Relaxed structures: P21/m MoTe2(001) on Pm-3m ScPd3(110)

5 cells of MoTe2(001) on 5 of ScPd3(110), with [120] along [1-1-2]; the film is strained by +3.5% and −2.9% in the plane and +0.1% along its normal. The learned potential PET-MAD placed the film on the substrate, for up to three pairs of terminations. DFT then relaxed up to 6 Å on each side of the interface, with the rest of the substrate held and the rest of the film rigid, and the same atoms of each slab alone.

The interface (20 Mo, 75 Pd, 25 Sc and 40 Te atoms), relaxed in r2SCAN+rVV10:
160
Lattice="-7.9315 5.6084 0 -3.9657 -11.2168 0 0 0 40.32" pbc="T T F"
Pd -7.93 -5.608 7.45
Pd -3.965 -5.608 7.45
Pd -7.93 0.001 7.45
Pd -3.965 0.001 7.45
Pd 0.001 0.001 7.45
Sc -7.928 -8.407 7.531
Sc -3.962 -8.407 7.531
Sc -7.928 -2.798 7.531
Sc -3.962 -2.798 7.531
Sc -7.928 2.81 7.531
Pd -5.947 -9.802 8.685
Pd -5.948 -7.018 8.685
Pd -9.913 -4.194 8.685
Pd -5.947 -4.194 8.685
Pd -1.981 -4.194 8.685
Pd -9.914 -1.41 8.685
Pd -5.948 -1.41 8.685
Pd -1.983 -1.41 8.685
Pd -5.947 1.414 8.685
Pd -5.948 4.198 8.685
Pd -7.931 -8.408 10.144
Pd -3.965 -8.408 10.144
Pd -7.931 -2.8 10.144
Pd -3.965 -2.8 10.144
Pd -7.931 2.808 10.144
Sc -3.966 -11.215 10.159
Sc -7.932 -5.606 10.159
Sc -3.966 -5.606 10.159
Sc -7.932 0.002 10.159
Sc -3.966 0.002 10.159
Pd -9.915 -7.007 11.542
Pd -5.949 -7.007 11.542
Pd -9.915 -4.208 11.541
Pd -5.949 -4.208 11.541
Pd -1.983 -4.208 11.541
Pd -9.915 -1.398 11.542
Pd -5.949 -1.398 11.542
Pd -1.983 -1.398 11.542
Pd -5.949 1.4 11.541
Pd -1.983 1.4 11.541
Sc -3.966 -8.413 12.934
Pd -7.931 -5.608 12.934
Pd -3.966 -5.608 12.934
Sc -7.931 -2.804 12.934
Sc -3.966 -2.804 12.934
Pd -7.932 0 12.934
Pd -3.966 0 12.934
Pd 0 0 12.934
Sc -7.932 2.804 12.934
Sc -3.966 2.804 12.934
Pd -5.949 -7.01 14.336
Pd -9.914 -4.206 14.336
Pd -5.949 -4.206 14.336
Pd -1.983 -4.206 14.336
Pd -9.914 -1.402 14.336
Pd -5.949 -1.402 14.336
Pd -1.983 -1.402 14.336
Pd -5.949 1.402 14.336
Pd -1.983 1.402 14.336
Pd -5.949 4.206 14.336
Pd -7.912 -8.406 15.731
Pd -3.978 -8.425 15.732
Sc -7.922 -5.604 15.733
Sc -3.967 -5.609 15.75
Pd -7.915 -2.811 15.739
Sc -7.927 -0.006 15.704
Sc -0.011 -0.007 15.73
Pd -7.942 2.805 15.717
Pd -3.97 -2.805 15.751
Sc -3.962 -0.011 15.75
Pd -9.923 -4.207 17.117
Pd -2 -4.204 17.12
Pd -9.937 -1.41 17.091
Pd -5.921 1.395 17.08
Pd -5.945 4.201 17.082
Pd -5.928 -7.021 17.163
Pd -5.92 -4.225 17.168
Pd -5.918 -1.424 17.18
Pd -2.007 -1.406 17.161
Pd -1.996 1.398 17.156
Pd -7.929 -0.016 18.386
Sc -7.945 2.834 18.431
Sc -3.953 -8.397 18.523
Pd -7.936 -5.627 18.483
Sc -7.909 -2.864 18.472
Pd -0.006 -0.009 18.482
Sc -3.955 2.771 18.516
Pd -3.948 -5.585 18.582
Sc -3.967 -2.805 18.572
Pd -3.957 -0.037 18.586
Pd -9.742 -1.358 19.803
Pd -6.091 1.304 19.756
Pd -5.966 4.137 19.773
Pd -5.861 -9.806 19.902
Pd -5.973 -6.998 19.896
Pd -9.899 -4.254 19.869
Pd -1.836 -4.197 19.86
Pd -6.016 -4.24 19.975
Pd -6.133 -1.407 20.026
Pd -1.906 -1.375 19.986
Te -3.518 -4.754 21.799
Te -10.658 -2.571 21.837
Te -4.076 -1.363 21.769
Te -4.903 1.995 21.867
Te -9.67 -5.89 22.089
Te -7.787 -0.235 22.237
Te -8.647 3.125 22.336
Te -7.016 -3.592 22.373
Te -6.236 -7.052 22.498
Te -1.454 0.863 22.473
Mo -2.367 -6.273 23.737
Mo -9.515 -3.839 23.846
Mo -3.161 -2.922 23.762
Mo -3.912 0.42 23.792
Mo -8.611 -7.611 23.914
Mo -5.841 -1.558 23.892
Mo -6.643 1.716 23.927
Mo -4.267 -8.371 24.018
Mo -5.084 -4.994 23.962
Mo -7.438 5.135 24.04
Te -7.59 -5.39 25.297
Te -8.309 -1.948 25.324
Te -1.988 -0.943 25.341
Te -9.129 1.317 25.264
Te -6.706 -8.836 25.449
Te -3.975 -6.477 25.909
Te -4.836 -3.116 25.867
Te -5.603 0.221 25.894
Te -6.407 3.533 25.944
Te -11.094 -4.251 25.983
Te -6.687 -6.948 28.911
Te -7.48 -3.583 28.911
Te -1.135 -2.462 28.911
Te -8.273 -0.218 28.911
Te -1.928 0.903 28.911
Te -3.091 -8.083 29.514
Te -10.23 -5.839 29.514
Te -3.885 -4.718 29.514
Te -4.678 -1.353 29.514
Te -5.471 2.012 29.514
Mo -6.957 -8.794 30.859
Mo -7.75 -5.429 30.859
Mo -8.543 -2.064 30.859
Mo -2.198 -0.942 30.859
Mo -9.336 1.301 30.859
Mo -4.256 -10.108 31.052
Mo -5.049 -6.743 31.052
Mo -5.842 -3.378 31.052
Mo -6.635 -0.013 31.052
Mo -7.428 3.352 31.052
Te -8.918 -7.46 32.42
Te -2.573 -6.338 32.42
Te -9.712 -4.095 32.42
Te -3.366 -2.973 32.42
Te -4.16 0.392 32.42
Te -5.332 -8.587 33.001
Te -6.125 -5.222 33.001
Te -6.918 -1.857 33.001
Te -0.573 -0.735 33.001
Te -7.711 1.508 33.001

The strained slab of P21/m MoTe2(001) alone (20 Mo and 40 Te atoms), relaxed in r2SCAN+rVV10:
60
Lattice="-7.9315 5.6084 0 -3.9657 -11.2168 0 0 0 25.6" pbc="T T F"
Te -9.669 -5.884 7.258
Te -3.324 -4.763 7.258
Te -10.462 -2.519 7.258
Te -4.117 -1.398 7.258
Te -4.91 1.967 7.258
Te -6.139 -6.981 7.837
Te -6.932 -3.616 7.837
Te -7.725 -0.251 7.837
Te -1.38 0.871 7.837
Te -8.518 3.114 7.837
Mo -8.614 -7.407 9.202
Mo -2.269 -6.285 9.202
Mo -9.407 -4.042 9.202
Mo -3.062 -2.92 9.202
Mo -3.855 0.445 9.202
Mo -4.172 -8.372 9.403
Mo -4.965 -5.007 9.403
Mo -5.758 -1.642 9.403
Mo -6.551 1.723 9.403
Mo -7.344 5.088 9.403
Te -6.655 -8.794 10.741
Te -7.448 -5.429 10.741
Te -8.241 -2.064 10.741
Te -1.896 -0.943 10.741
Te -9.034 1.301 10.741
Te -3.899 -6.524 11.347
Te -11.038 -4.281 11.347
Te -4.692 -3.159 11.347
Te -5.486 0.206 11.347
Te -6.279 3.571 11.347
Te -6.483 -6.91 14.213
Te -7.276 -3.545 14.213
Te -0.931 -2.423 14.213
Te -8.069 -0.18 14.213
Te -1.724 0.942 14.213
Te -2.888 -8.045 14.817
Te -10.026 -5.801 14.817
Te -3.681 -4.679 14.817
Te -4.474 -1.314 14.817
Te -5.267 2.051 14.817
Mo -6.753 -8.756 16.161
Mo -7.546 -5.391 16.161
Mo -8.339 -2.026 16.161
Mo -1.994 -0.904 16.161
Mo -9.133 1.339 16.161
Mo -4.052 -10.07 16.355
Mo -4.845 -6.705 16.355
Mo -5.638 -3.34 16.355
Mo -6.431 0.025 16.355
Mo -7.225 3.39 16.355
Te -8.715 -7.422 17.722
Te -2.369 -6.3 17.722
Te -9.508 -4.057 17.722
Te -3.163 -2.935 17.722
Te -3.956 0.43 17.722
Te -5.128 -8.549 18.303
Te -5.921 -5.184 18.303
Te -6.715 -1.819 18.303
Te -0.369 -0.697 18.303
Te -7.508 1.546 18.303

The interface (20 Mo, 75 Pd, 25 Sc and 40 Te atoms), relaxed in r2SCAN+rVV10:
160
Lattice="-7.9315 5.6084 0 -3.9657 -11.2168 0 0 0 40.32" pbc="T T F"
Pd -7.93 -5.608 7.448
Pd -3.965 -5.608 7.448
Pd -7.93 0.001 7.448
Pd -3.965 0.001 7.448
Pd 0.001 0.001 7.448
Sc -7.928 -8.407 7.529
Sc -3.962 -8.407 7.529
Sc -7.928 -2.798 7.529
Sc -3.962 -2.798 7.529
Sc -7.928 2.81 7.529
Pd -5.947 -9.802 8.684
Pd -5.948 -7.018 8.684
Pd -9.913 -4.194 8.684
Pd -5.947 -4.194 8.684
Pd -1.981 -4.194 8.684
Pd -9.914 -1.41 8.684
Pd -5.948 -1.41 8.684
Pd -1.983 -1.41 8.684
Pd -5.947 1.414 8.684
Pd -5.948 4.198 8.684
Pd -7.931 -8.408 10.143
Pd -3.965 -8.408 10.143
Pd -7.931 -2.8 10.143
Pd -3.965 -2.8 10.143
Pd -7.931 2.808 10.143
Sc -3.966 -11.215 10.157
Sc -7.932 -5.606 10.157
Sc -3.966 -5.606 10.157
Sc -7.932 0.002 10.157
Sc -3.966 0.002 10.157
Pd -9.915 -7.007 11.541
Pd -5.949 -7.007 11.541
Pd -9.915 -4.208 11.54
Pd -5.949 -4.208 11.54
Pd -1.983 -4.208 11.54
Pd -9.915 -1.398 11.541
Pd -5.949 -1.398 11.541
Pd -1.983 -1.398 11.541
Pd -5.949 1.4 11.54
Pd -1.983 1.4 11.54
Sc -3.966 -8.413 12.933
Pd -7.931 -5.608 12.933
Pd -3.966 -5.608 12.933
Sc -7.931 -2.804 12.933
Sc -3.966 -2.804 12.933
Pd -7.932 0 12.933
Pd -3.966 0 12.933
Pd 0 0 12.933
Sc -7.932 2.804 12.933
Sc -3.966 2.804 12.933
Pd -5.949 -7.01 14.335
Pd -9.914 -4.206 14.335
Pd -5.949 -4.206 14.335
Pd -1.983 -4.206 14.335
Pd -9.914 -1.402 14.335
Pd -5.949 -1.402 14.335
Pd -1.983 -1.402 14.335
Pd -5.949 1.402 14.335
Pd -1.983 1.402 14.335
Pd -5.949 4.206 14.335
Pd -3.962 -8.406 15.746
Sc -7.95 -5.6 15.711
Sc -3.96 -5.602 15.738
Pd -7.952 -2.797 15.737
Pd -3.95 -2.787 15.731
Sc -7.938 0.001 15.732
Sc -3.954 0.006 15.731
Pd -7.943 2.805 15.736
Pd -3.966 2.805 15.714
Sc -3.969 -11.205 15.756
Pd -5.954 -7 17.092
Pd -5.939 -4.194 17.069
Pd -5.947 -1.4 17.112
Pd -5.951 1.409 17.09
Pd -5.983 4.218 17.124
Pd -5.926 -9.803 17.157
Pd -9.954 -4.179 17.183
Pd -1.992 -4.188 17.157
Pd -9.924 -1.382 17.158
Pd -1.958 -1.389 17.16
Pd -7.949 -5.565 18.413
Sc -3.974 2.797 18.42
Pd -3.973 -5.639 18.521
Sc -7.956 -2.751 18.49
Sc -3.967 -2.808 18.514
Pd -7.925 0.042 18.492
Pd -3.961 0.003 18.474
Sc -7.936 2.841 18.539
Pd -3.975 -11.184 18.608
Sc -3.968 -8.41 18.556
Pd -6.065 -7.011 19.784
Pd -6.026 -4.23 19.761
Pd -5.914 1.475 19.791
Pd -9.745 -6.887 19.86
Pd -2.009 -4.228 19.894
Pd -9.848 -1.37 19.944
Pd -5.97 -1.353 19.863
Pd -2.08 -1.416 19.927
Pd -2.11 1.378 19.959
Pd -9.801 -4.175 20.05
Te -4.059 -9.797 21.774
Te -7.316 3.654 21.803
Te -4.713 -6.397 21.884
Te -5.521 -3.008 21.908
Te -6.484 0.302 22.073
Te -8.352 -5.325 22.273
Te -3.534 2.494 22.321
Te -9.103 -1.968 22.419
Te -1.98 -4.127 22.504
Te -2.789 -0.831 22.457
Mo -5.043 -8.285 23.78
Mo -5.855 -4.901 23.808
Mo -0.325 -0.39 23.781
Mo -9.506 -7.287 23.897
Mo -10.296 -3.994 23.92
Mo -6.636 -1.705 23.893
Mo -7.528 2.048 23.888
Mo -3.121 -6.174 23.999
Mo -3.941 -2.81 24.041
Mo -4.74 0.486 24.033
Te -7.036 -6.906 25.282
Te -8.553 -0.153 25.33
Te -2.266 0.968 25.34
Te -7.85 -3.605 25.38
Te -1.499 -2.339 25.444
Te -3.377 -8.063 25.895
Te -10.524 -5.802 25.885
Te -5.755 2.115 25.918
Te -4.207 -4.691 25.951
Te -5.014 -1.313 26.007
Te -6.016 -8.41 28.909
Te -6.809 -5.045 28.909
Te -7.602 -1.68 28.909
Te -1.257 -0.558 28.909
Te -8.395 1.686 28.909
Te -3.264 -6.16 29.512
Te -10.402 -3.917 29.512
Te -4.057 -2.795 29.512
Te -4.85 0.57 29.512
Te -5.643 3.935 29.512
Mo -4.947 -9.931 30.855
Mo -5.74 -6.566 30.855
Mo -6.533 -3.201 30.855
Mo -7.326 0.164 30.855
Mo -8.119 3.529 30.855
Mo -8.443 -5.257 31.045
Mo -2.098 -4.135 31.045
Mo -9.236 -1.892 31.045
Mo -2.891 -0.77 31.045
Mo -3.684 2.595 31.045
Te -3.783 -7.908 32.419
Te -10.921 -5.664 32.419
Te -4.576 -4.542 32.419
Te -5.369 -1.177 32.419
Te -6.162 2.188 32.419
Te -7.369 -6.776 32.992
Te -8.162 -3.411 32.992
Te -1.817 -2.289 32.992
Te -8.955 -0.046 32.992
Te -2.61 1.076 32.992

The strained slab of P21/m MoTe2(001) alone (20 Mo and 40 Te atoms), relaxed in r2SCAN+rVV10:
60
Lattice="-7.9315 5.6084 0 -3.9657 -11.2168 0 0 0 24" pbc="T T F"
Te -4.037 -9.716 6.463
Te -4.83 -6.352 6.465
Te -5.623 -2.986 6.464
Te -6.415 0.378 6.464
Te -7.209 3.744 6.465
Te -7.549 -8.614 7.04
Te -8.342 -5.249 7.04
Te -1.996 -4.128 7.039
Te -9.135 -1.884 7.041
Te -2.79 -0.763 7.042
Mo -5.079 -8.19 8.412
Mo -5.872 -4.823 8.413
Mo -6.664 -1.459 8.413
Mo -0.32 -0.336 8.414
Mo -7.457 1.905 8.413
Mo -9.518 -7.227 8.596
Mo -3.175 -6.103 8.596
Mo -10.312 -3.863 8.595
Mo -3.965 -2.744 8.595
Mo -4.76 0.627 8.596
Te -7.044 -6.804 9.946
Te -7.838 -3.438 9.946
Te -1.492 -2.317 9.945
Te -8.632 -0.073 9.945
Te -2.286 1.048 9.947
Te -3.414 -7.946 10.543
Te -10.551 -5.703 10.545
Te -4.208 -4.582 10.546
Te -4.997 -1.216 10.543
Te -5.792 2.15 10.545
Te -5.991 -8.351 13.413
Te -6.784 -4.986 13.413
Te -7.577 -1.621 13.413
Te -1.232 -0.499 13.413
Te -8.37 1.744 13.413
Te -9.584 -7.223 14.016
Te -3.239 -6.101 14.016
Te -10.377 -3.858 14.016
Te -4.032 -2.736 14.016
Te -4.825 0.629 14.016
Mo -4.922 -9.872 15.359
Mo -5.715 -6.507 15.359
Mo -6.508 -3.142 15.359
Mo -7.301 0.223 15.359
Mo -8.094 3.588 15.359
Mo -7.625 -8.563 15.549
Mo -8.418 -5.198 15.549
Mo -2.073 -4.077 15.549
Mo -9.211 -1.833 15.549
Mo -2.866 -0.712 15.549
Te -3.758 -7.849 16.923
Te -10.896 -5.605 16.923
Te -4.551 -4.484 16.923
Te -5.344 -1.119 16.923
Te -6.137 2.246 16.923
Te -7.344 -6.717 17.497
Te -8.137 -3.352 17.497
Te -1.792 -2.23 17.497
Te -8.93 0.013 17.497
Te -2.585 1.135 17.497

The interface (20 Mo, 75 Pd, 25 Sc and 40 Te atoms), relaxed in r2SCAN+rVV10:
160
Lattice="-7.9315 5.6084 0 -3.9657 -11.2168 0 0 0 40.32" pbc="T T F"
Pd -9.911 -6.992 7.383
Pd -5.945 -6.992 7.383
Pd -9.913 -4.221 7.384
Pd -5.947 -4.221 7.384
Pd -1.982 -4.221 7.384
Pd -9.911 -1.384 7.383
Pd -5.946 -1.384 7.383
Pd -1.98 -1.384 7.383
Pd -5.947 1.388 7.384
Pd -1.982 1.388 7.384
Pd -7.928 -8.408 8.716
Pd -3.962 -8.408 8.716
Sc -11.893 -5.604 8.659
Sc -7.928 -5.604 8.659
Sc -3.962 -5.604 8.659
Pd -7.928 -2.799 8.716
Pd -3.962 -2.799 8.716
Sc -7.928 0.005 8.659
Sc -3.962 0.005 8.659
Pd -7.928 2.809 8.716
Pd -9.913 -7.005 10.106
Pd -5.947 -7.005 10.106
Pd -9.912 -4.206 10.106
Pd -5.947 -4.206 10.106
Pd -1.981 -4.206 10.106
Pd -9.913 -1.397 10.106
Pd -5.947 -1.397 10.106
Pd -1.981 -1.397 10.106
Pd -5.947 1.402 10.106
Pd -1.981 1.402 10.106
Pd -3.965 -11.213 11.488
Sc -7.928 -8.41 11.459
Sc -3.963 -8.411 11.459
Pd -7.93 -5.605 11.488
Pd -3.965 -5.605 11.488
Sc -7.928 -2.802 11.459
Sc -3.963 -2.802 11.459
Pd -7.93 0.003 11.488
Pd -3.965 0.003 11.488
Sc -7.928 2.806 11.459
Pd -5.949 -7.01 12.861
Pd -9.914 -4.206 12.861
Pd -5.949 -4.206 12.861
Pd -1.983 -4.206 12.861
Pd -9.914 -1.402 12.861
Pd -5.949 -1.402 12.861
Pd -1.983 -1.402 12.861
Pd -5.949 1.402 12.861
Pd -1.983 1.402 12.861
Pd -5.949 4.206 12.861
Pd -3.966 -8.413 14.263
Sc -7.931 -5.608 14.263
Sc -3.966 -5.608 14.263
Pd -7.931 -2.804 14.263
Pd -3.966 -2.804 14.263
Sc -7.932 0 14.263
Sc -3.966 0 14.263
Sc 0 0 14.263
Pd -7.932 2.804 14.263
Pd -3.966 2.804 14.263
Pd -5.929 -9.819 15.645
Pd -5.942 -6.996 15.636
Pd -9.914 -7.004 15.681
Pd -9.911 -4.215 15.696
Pd -5.951 -4.213 15.682
Pd -1.987 -4.201 15.685
Pd -9.908 -1.399 15.694
Pd -5.966 -1.406 15.669
Pd -1.97 -1.39 15.674
Pd -5.976 1.392 15.662
Sc -3.986 2.807 16.933
Sc -3.917 -8.419 17.002
Sc -7.945 -2.798 17.03
Sc -3.967 -2.803 17.006
Pd -3.985 0.004 17.001
Sc -7.946 2.795 17.014
Pd -11.861 -5.631 17.108
Pd -7.944 -5.59 17.11
Pd -3.936 -5.605 17.077
Pd -7.962 -0.005 17.1
Pd -5.926 -7.02 18.37
Pd -1.94 1.37 18.4
Pd -5.941 -4.169 18.502
Pd -5.976 -1.386 18.505
Pd -2.008 -1.426 18.494
Pd -5.994 1.452 18.489
Pd -9.883 -6.997 18.55
Pd -9.903 -4.215 18.59
Pd -2.014 -4.218 18.569
Pd -9.901 -1.438 18.596
Sc -3.969 0.092 19.548
Pd -7.752 -8.384 19.707
Sc -4.101 -5.756 19.699
Sc -7.735 -5.604 19.806
Sc -0.065 -0.051 19.793
Sc -7.901 0.047 19.755
Pd -4.138 -8.495 19.929
Pd -4.042 -2.755 19.932
Pd -7.959 2.839 19.918
Pd -7.891 -2.802 20.039
Te -10.194 -2.169 21.71
Te -2.95 -4.281 21.863
Te -9.648 -5.542 22.039
Te -4.785 2.357 21.989
Te -3.972 -1.004 22.17
Te -5.906 -6.602 22.361
Te -6.646 -3.334 22.417
Te -5.084 -9.969 22.5
Te -8.191 3.493 22.541
Te -7.457 0.144 22.644
Mo -3.377 -6.227 23.732
Mo -10.594 -3.815 23.875
Mo -4.147 -3.027 23.908
Mo -8.544 -2.051 23.936
Mo -7.035 -8.551 24.023
Mo -7.831 -5.311 24.027
Mo -5.084 0.688 24.017
Mo -5.769 3.792 23.967
Mo -1.486 -3.994 24.054
Mo -2.208 -0.859 24.104
Te -4.564 -8.136 25.391
Te -5.341 -4.927 25.397
Te -6.105 -1.545 25.394
Te -7.687 5.292 25.436
Te -6.99 1.923 25.584
Te -9.654 -0.412 25.83
Te -8.048 -7.094 26.032
Te -8.879 -3.751 25.962
Te -3.276 0.794 25.993
Te -2.593 -2.638 26.067
Te -3.521 -9.728 28.98
Te -4.314 -6.363 28.98
Te -5.107 -2.998 28.98
Te -5.9 0.367 28.98
Te -6.693 3.732 28.98
Te -7.113 -8.6 29.584
Te -7.907 -5.235 29.584
Te -1.561 -4.113 29.584
Te -8.7 -1.87 29.584
Te -2.355 -0.748 29.584
Mo -3.244 -7.885 30.927
Mo -10.383 -5.641 30.927
Mo -4.037 -4.52 30.927
Mo -4.83 -1.155 30.927
Mo -5.624 2.21 30.927
Mo -5.154 -9.941 31.117
Mo -5.948 -6.576 31.117
Mo -6.741 -3.211 31.117
Mo -7.534 0.154 31.117
Mo -8.327 3.519 31.117
Te -8.426 -6.983 32.491
Te -2.08 -5.861 32.491
Te -9.219 -3.618 32.491
Te -2.874 -2.496 32.491
Te -3.667 0.869 32.491
Te -4.873 -8.095 33.064
Te -5.667 -4.73 33.064
Te -6.46 -1.365 33.064
Te -0.114 -0.243 33.064
Te -7.253 2 33.064
